Relaxed structures from a DFT study of the aqueous cleavage of the Al-N bond of [Al(OH)3-NH2]⁻ (a cluster model of AlN in an alkali) by acid hydrolysis with H3O⁺; 3 further explicit waters, hydrolysis

They can include metastable forms and fragments. Learned potentials proposed many of the starting structures.

The reactants' complex (1 Al, 14 H, 1 N and 7 O atoms, singlet), relaxed in B3LYP-D4 in a continuum of water:
23
pbc="F F F"
O 0.393 1.454 0.315
Al -1.104 0.477 0.189
O -2.671 1.078 0.769
O -0.994 -1.176 -0.506
N -1.452 1.351 -1.63
O 1.741 -1.358 2.052
O 1.634 -1.827 -0.607
O -0.689 -0.311 2.008
O 2.306 0.765 -1.432
H 0.855 1.437 1.163
H -2.89 0.916 1.695
H -1.32 -1.288 -1.409
H -1.554 2.367 -1.541
H -0.689 1.196 -2.296
H 1.835 -2.191 2.538
H 1.803 -1.603 1.088
H -2.307 1.016 -2.084
H 0.652 -1.661 -0.606
H 1.996 -0.992 -0.982
H 0.215 -0.745 2.09
H -1.332 -0.962 2.329
H 1.992 0.976 -2.324
H 1.581 1.079 -0.819

The products' complex (1 Al, 14 H, 1 N and 7 O atoms, singlet), relaxed in B3LYP-D4 in a continuum of water:
23
pbc="F F F"
O 0.257 3.496 1.55
Al 0.057 1.866 0.915
O 1.62 1.048 1.083
O -1.145 0.886 1.777
N -1.041 -0.684 -1.706
O -1.279 -1.649 0.965
O 1.618 -1.7 -2.102
O -0.561 1.846 -0.75
O 1.524 -1.618 0.614
H -0.483 4.108 1.439
H 2.397 1.483 0.706
H -1.129 0.933 2.742
H -0.141 -1.086 -2.039
H -1.757 -0.756 -2.434
H -0.886 0.324 -1.425
H -1.333 -1.202 -0.856
H -1.889 -2.175 1.502
H 1.662 -1.736 -1.109
H -1.294 -0.721 1.342
H 1.715 -2.619 -2.394
H -0.099 2.398 -1.395
H 1.611 -0.643 0.792
H 0.575 -1.797 0.787
